Relaxed structures from a DFT study of AlCl adsorbed on Al-terminated θ-CuAl2(001)

They can include metastable forms and reference structures, such as a clean host or a free molecule. Learned potentials proposed many of the starting structures, and made any amorphous part.

A slab (Al65ClCu24), relaxed in rev-vdW-DF2 with the first 48 atoms held:
90
Lattice="12.0884 0 0 0 12.0884 0 0 0 25" pbc="T T F"
Al 3.979 0.957 6
Al 10.023 0.957 6
Al 0.957 2.065 6
Al 7.001 2.065 6
Al 5.088 3.979 6
Al 11.132 3.979 6
Al 2.065 5.088 6
Al 8.11 5.088 6
Al 3.979 7.001 6
Al 10.023 7.001 6
Al 0.957 8.11 6
Al 7.001 8.11 6
Al 5.088 10.023 6
Al 11.132 10.023 6
Al 2.065 11.132 6
Al 8.11 11.132 6
Cu 0 0 7.218
Cu 6.044 0 7.218
Cu 3.022 3.022 7.218
Cu 9.066 3.022 7.218
Cu 0 6.044 7.218
Cu 6.044 6.044 7.218
Cu 3.022 9.066 7.218
Cu 9.066 9.066 7.218
Al 2.065 0.957 8.435
Al 8.11 0.957 8.435
Al 5.088 2.065 8.435
Al 11.132 2.065 8.435
Al 0.957 3.979 8.435
Al 7.001 3.979 8.435
Al 3.979 5.088 8.435
Al 10.023 5.088 8.435
Al 2.065 7.001 8.435
Al 8.11 7.001 8.435
Al 5.088 8.11 8.435
Al 11.132 8.11 8.435
Al 0.957 10.023 8.435
Al 7.001 10.023 8.435
Al 3.979 11.132 8.435
Al 10.023 11.132 8.435
Cu 0 0 9.653
Cu 6.044 0 9.653
Cu 3.022 3.022 9.653
Cu 9.066 3.022 9.653
Cu 0 6.044 9.653
Cu 6.044 6.044 9.653
Cu 3.022 9.066 9.653
Cu 9.066 9.066 9.653
Al 9.997 0.923 10.789
Al 3.979 0.951 10.825
Al 0.945 2.084 10.824
Al 6.996 2.068 10.819
Al 5.1 3.965 10.818
Al 11.137 3.969 10.809
Al 2.07 5.102 10.822
Al 8.117 5.09 10.798
Al 3.964 6.995 10.803
Al 10.012 6.982 10.814
Al 0.934 8.139 10.792
Al 6.989 8.131 10.842
Al 5.099 10.02 10.811
Al 2.088 11.149 10.799
Al 11.11 10.043 10.856
Al 8.114 11.09 10.91
Cu 0.036 0.023 12.112
Cu 6.055 0.013 12.139
Cu 3.015 3.033 12.135
Cu 9.055 3.006 12.105
Cu 6.033 6.053 12.122
Cu 12.077 6.052 12.129
Cu 9.061 9.016 12.132
Cu 3.008 9.073 12.099
Al 2.147 0.91 13.093
Al 8.2 0.887 13.062
Al 5.129 2.129 13.106
Al 11.115 2.067 13.115
Al 0.884 3.928 13.09
Al 6.991 3.975 13.112
Al 3.927 5.144 13.095
Al 10.019 5.056 13.118
Al 8.148 6.877 13.104
Al 2.07 7.001 13.1
Al 5.071 8.135 13.084
Al 11.229 8.172 13.108
Al 0.975 10.043 13.11
Al 3.982 11.124 13.124
Al 6.866 10.061 13.295
Al 10.191 11.206 13.312
Al 8.982 9.355 14.652
Cl 9.279 8.113 16.386

A slab (Al65ClCu24), relaxed in rev-vdW-DF2 with the first 48 atoms held:
90
Lattice="12.0884 0 0 0 12.0884 0 0 0 25" pbc="T T F"
Al 3.979 0.957 6
Al 10.023 0.957 6
Al 0.957 2.065 6
Al 7.001 2.065 6
Al 5.088 3.979 6
Al 11.132 3.979 6
Al 2.065 5.088 6
Al 8.11 5.088 6
Al 3.979 7.001 6
Al 10.023 7.001 6
Al 0.957 8.11 6
Al 7.001 8.11 6
Al 5.088 10.023 6
Al 11.132 10.023 6
Al 2.065 11.132 6
Al 8.11 11.132 6
Cu 0 0 7.218
Cu 6.044 0 7.218
Cu 3.022 3.022 7.218
Cu 9.066 3.022 7.218
Cu 0 6.044 7.218
Cu 6.044 6.044 7.218
Cu 3.022 9.066 7.218
Cu 9.066 9.066 7.218
Al 2.065 0.957 8.435
Al 8.11 0.957 8.435
Al 5.088 2.065 8.435
Al 11.132 2.065 8.435
Al 0.957 3.979 8.435
Al 7.001 3.979 8.435
Al 3.979 5.088 8.435
Al 10.023 5.088 8.435
Al 2.065 7.001 8.435
Al 8.11 7.001 8.435
Al 5.088 8.11 8.435
Al 11.132 8.11 8.435
Al 0.957 10.023 8.435
Al 7.001 10.023 8.435
Al 3.979 11.132 8.435
Al 10.023 11.132 8.435
Cu 0 0 9.653
Cu 6.044 0 9.653
Cu 3.022 3.022 9.653
Cu 9.066 3.022 9.653
Cu 0 6.044 9.653
Cu 6.044 6.044 9.653
Cu 3.022 9.066 9.653
Cu 9.066 9.066 9.653
Al 3.967 0.935 10.841
Al 10 0.927 10.792
Al 0.942 2.071 10.803
Al 6.99 2.084 10.814
Al 5.095 3.977 10.798
Al 11.136 3.965 10.822
Al 2.078 5.101 10.818
Al 8.115 5.098 10.809
Al 3.974 6.998 10.819
Al 10.012 6.982 10.824
Al 0.957 8.116 10.825
Al 6.975 8.143 10.789
Al 11.155 10.005 10.798
Al 2.077 11.135 10.811
Al 5.091 10.065 10.909
Al 8.087 11.112 10.856
Cu 6.038 0.051 12.133
Cu 3.011 3.013 12.122
Cu 9.054 3.014 12.129
Cu 12.081 6.033 12.135
Cu 6.032 6.06 12.105
Cu 9.102 9.044 12.113
Cu 3.033 9.053 12.139
Cu 12.074 12.082 12.099
Al 2.049 0.932 13.084
Al 8.206 0.894 13.108
Al 11.136 2.065 13.1
Al 5.126 2.19 13.104
Al 0.904 3.922 13.095
Al 6.997 4.011 13.119
Al 3.97 5.091 13.112
Al 9.95 5.138 13.09
Al 2.107 6.937 13.106
Al 8.092 6.999 13.115
Al 5.179 8.18 13.062
Al 11.214 8.157 13.092
Al 0.96 10.031 13.124
Al 10.042 11.112 13.11
Al 7.169 9.95 13.313
Al 3.844 11.094 13.295
Al 5.96 11.8 14.652
Cl 6.246 0.957 16.386

A slab (Al65ClCu24), relaxed in rev-vdW-DF2 with the first 48 atoms held:
90
Lattice="12.0884 0 0 0 12.0884 0 0 0 25" pbc="T T F"
Al 3.979 0.957 6
Al 10.023 0.957 6
Al 0.957 2.065 6
Al 7.001 2.065 6
Al 5.088 3.979 6
Al 11.132 3.979 6
Al 2.065 5.088 6
Al 8.11 5.088 6
Al 3.979 7.001 6
Al 10.023 7.001 6
Al 0.957 8.11 6
Al 7.001 8.11 6
Al 5.088 10.023 6
Al 11.132 10.023 6
Al 2.065 11.132 6
Al 8.11 11.132 6
Cu 0 0 7.218
Cu 6.044 0 7.218
Cu 3.022 3.022 7.218
Cu 9.066 3.022 7.218
Cu 0 6.044 7.218
Cu 6.044 6.044 7.218
Cu 3.022 9.066 7.218
Cu 9.066 9.066 7.218
Al 2.065 0.957 8.435
Al 8.11 0.957 8.435
Al 5.088 2.065 8.435
Al 11.132 2.065 8.435
Al 0.957 3.979 8.435
Al 7.001 3.979 8.435
Al 3.979 5.088 8.435
Al 10.023 5.088 8.435
Al 2.065 7.001 8.435
Al 8.11 7.001 8.435
Al 5.088 8.11 8.435
Al 11.132 8.11 8.435
Al 0.957 10.023 8.435
Al 7.001 10.023 8.435
Al 3.979 11.132 8.435
Al 10.023 11.132 8.435
Cu 0 0 9.653
Cu 6.044 0 9.653
Cu 3.022 3.022 9.653
Cu 9.066 3.022 9.653
Cu 0 6.044 9.653
Cu 6.044 6.044 9.653
Cu 3.022 9.066 9.653
Cu 9.066 9.066 9.653
Al 3.963 0.925 10.79
Al 10.01 0.943 10.815
Al 0.954 2.068 10.823
Al 6.981 2.066 10.819
Al 5.085 3.963 10.815
Al 11.141 3.964 10.82
Al 2.069 5.109 10.803
Al 8.104 5.101 10.825
Al 9.999 6.992 10.801
Al 6.976 8.126 10.781
Al 5.079 10.02 10.828
Al 11.154 9.997 10.791
Al 8.113 11.135 10.818
Al 3.97 6.998 10.854
Al 0.976 8.105 10.865
Al 2.094 11.095 10.875
Cu 0.018 0.009 12.13
Cu 3.013 3.001 12.109
Cu 9.055 3.024 12.132
Cu 6.009 6.028 12.133
Cu 12.056 6.04 12.122
Cu 3.064 9.01 12.131
Cu 9.057 9.071 12.103
Cu 6.04 12.069 12.129
Al 2.195 0.856 13.054
Al 8.159 0.905 13.093
Al 5.067 2.037 13.119
Al 11.178 2.12 13.093
Al 6.918 3.901 13.086
Al 0.948 3.977 13.114
Al 3.864 5.119 13.063
Al 9.928 5.156 13.083
Al 8.072 7.022 13.114
Al 11.117 8.129 13.077
Al 6.941 9.947 13.055
Al 10.02 11.141 13.102
Al 0.854 10.018 13.197
Al 1.946 6.972 13.288
Al 5.162 8.04 13.29
Al 4.074 11.059 13.329
Al 2.857 9.095 14.739
Cl 4.699 7.807 15.609

A slab (Al65ClCu24), relaxed in rev-vdW-DF2 with the first 48 atoms held:
90
Lattice="12.0884 0 0 0 12.0884 0 0 0 25" pbc="T T F"
Al 3.979 0.957 6
Al 10.023 0.957 6
Al 0.957 2.065 6
Al 7.001 2.065 6
Al 5.088 3.979 6
Al 11.132 3.979 6
Al 2.065 5.088 6
Al 8.11 5.088 6
Al 3.979 7.001 6
Al 10.023 7.001 6
Al 0.957 8.11 6
Al 7.001 8.11 6
Al 5.088 10.023 6
Al 11.132 10.023 6
Al 2.065 11.132 6
Al 8.11 11.132 6
Cu 0 0 7.218
Cu 6.044 0 7.218
Cu 3.022 3.022 7.218
Cu 9.066 3.022 7.218
Cu 0 6.044 7.218
Cu 6.044 6.044 7.218
Cu 3.022 9.066 7.218
Cu 9.066 9.066 7.218
Al 2.065 0.957 8.435
Al 8.11 0.957 8.435
Al 5.088 2.065 8.435
Al 11.132 2.065 8.435
Al 0.957 3.979 8.435
Al 7.001 3.979 8.435
Al 3.979 5.088 8.435
Al 10.023 5.088 8.435
Al 2.065 7.001 8.435
Al 8.11 7.001 8.435
Al 5.088 8.11 8.435
Al 11.132 8.11 8.435
Al 0.957 10.023 8.435
Al 7.001 10.023 8.435
Al 3.979 11.132 8.435
Al 10.023 11.132 8.435
Cu 0 0 9.653
Cu 6.044 0 9.653
Cu 3.022 3.022 9.653
Cu 9.066 3.022 9.653
Cu 0 6.044 9.653
Cu 6.044 6.044 9.653
Cu 3.022 9.066 9.653
Cu 9.066 9.066 9.653
Al 10.012 0.938 10.824
Al 3.974 0.954 10.819
Al 0.957 2.072 10.825
Al 6.975 2.099 10.789
Al 11.154 3.961 10.799
Al 2.077 5.091 10.811
Al 3.967 6.98 10.841
Al 10 6.972 10.792
Al 0.942 8.115 10.803
Al 6.99 8.129 10.814
Al 5.095 10.021 10.798
Al 11.137 10.009 10.822
Al 2.078 11.145 10.818
Al 8.115 11.142 10.808
Al 5.092 4.02 10.909
Al 8.087 5.068 10.855
Cu 6.032 0.016 12.105
Cu 3.033 3.01 12.139
Cu 9.102 3 12.113
Cu 12.075 6.037 12.099
Cu 6.039 6.095 12.133
Cu 3.011 9.057 12.122
Cu 9.055 9.059 12.128
Cu 12.081 12.078 12.135
Al 2.107 0.894 13.107
Al 8.092 0.956 13.115
Al 5.178 2.136 13.063
Al 11.213 2.113 13.093
Al 0.961 3.987 13.124
Al 10.041 5.069 13.11
Al 8.206 6.939 13.109
Al 2.05 6.975 13.084
Al 11.137 8.109 13.1
Al 5.127 8.235 13.104
Al 0.905 9.966 13.095
Al 6.998 10.055 13.118
Al 3.968 11.136 13.112
Al 9.95 11.184 13.089
Al 7.168 3.907 13.311
Al 3.847 5.05 13.294
Al 5.962 5.759 14.652
Cl 6.24 6.998 16.392

A slab (Al65ClCu24), relaxed in rev-vdW-DF2 with the first 48 atoms held:
90
Lattice="12.0884 0 0 0 12.0884 0 0 0 25" pbc="T T F"
Al 3.979 0.957 6
Al 10.023 0.957 6
Al 0.957 2.065 6
Al 7.001 2.065 6
Al 5.088 3.979 6
Al 11.132 3.979 6
Al 2.065 5.088 6
Al 8.11 5.088 6
Al 3.979 7.001 6
Al 10.023 7.001 6
Al 0.957 8.11 6
Al 7.001 8.11 6
Al 5.088 10.023 6
Al 11.132 10.023 6
Al 2.065 11.132 6
Al 8.11 11.132 6
Cu 0 0 7.218
Cu 6.044 0 7.218
Cu 3.022 3.022 7.218
Cu 9.066 3.022 7.218
Cu 0 6.044 7.218
Cu 6.044 6.044 7.218
Cu 3.022 9.066 7.218
Cu 9.066 9.066 7.218
Al 2.065 0.957 8.435
Al 8.11 0.957 8.435
Al 5.088 2.065 8.435
Al 11.132 2.065 8.435
Al 0.957 3.979 8.435
Al 7.001 3.979 8.435
Al 3.979 5.088 8.435
Al 10.023 5.088 8.435
Al 2.065 7.001 8.435
Al 8.11 7.001 8.435
Al 5.088 8.11 8.435
Al 11.132 8.11 8.435
Al 0.957 10.023 8.435
Al 7.001 10.023 8.435
Al 3.979 11.132 8.435
Al 10.023 11.132 8.435
Cu 0 0 9.653
Cu 6.044 0 9.653
Cu 3.022 3.022 9.653
Cu 9.066 3.022 9.653
Cu 0 6.044 9.653
Cu 6.044 6.044 9.653
Cu 3.022 9.066 9.653
Cu 9.066 9.066 9.653
Al 3.959 0.937 10.815
Al 10.014 0.942 10.805
Al 0.925 2.094 10.804
Al 6.994 2.076 10.826
Al 5.098 3.972 10.826
Al 11.102 4.011 10.835
Al 2.073 5.107 10.799
Al 3.965 6.992 10.805
Al 0.929 8.11 10.824
Al 7.033 8.081 10.835
Al 5.116 9.991 10.804
Al 11.133 9.996 10.824
Al 2.062 11.129 10.836
Al 8.129 11.139 10.8
Al 8.143 5.121 10.856
Al 10.027 7.005 10.949
Cu 3.015 3.025 12.123
Cu 9.06 3.02 12.124
Cu 6.042 6.038 12.124
Cu 12.078 6.056 12.12
Cu 3.016 9.07 12.126
Cu 9.078 9.056 12.12
Cu 0.004 12.082 12.126
Cu 6.047 12.081 12.123
Al 2.099 0.928 13.097
Al 8.154 0.899 13.098
Al 5.128 2.106 13.094
Al 11.169 2.068 13.095
Al 0.952 3.966 13.106
Al 6.984 3.962 13.126
Al 3.921 5.132 13.098
Al 2.063 6.993 13.128
Al 5.09 8.147 13.095
Al 0.844 9.911 13.067
Al 6.988 10.018 13.106
Al 10.015 11.129 13.128
Al 3.95 11.165 13.097
Al 10.284 4.775 13.409
Al 7.799 7.26 13.408
Al 11.069 8.047 13.461
Al 9.644 6.621 15.158
Cl 9.433 6.411 17.271
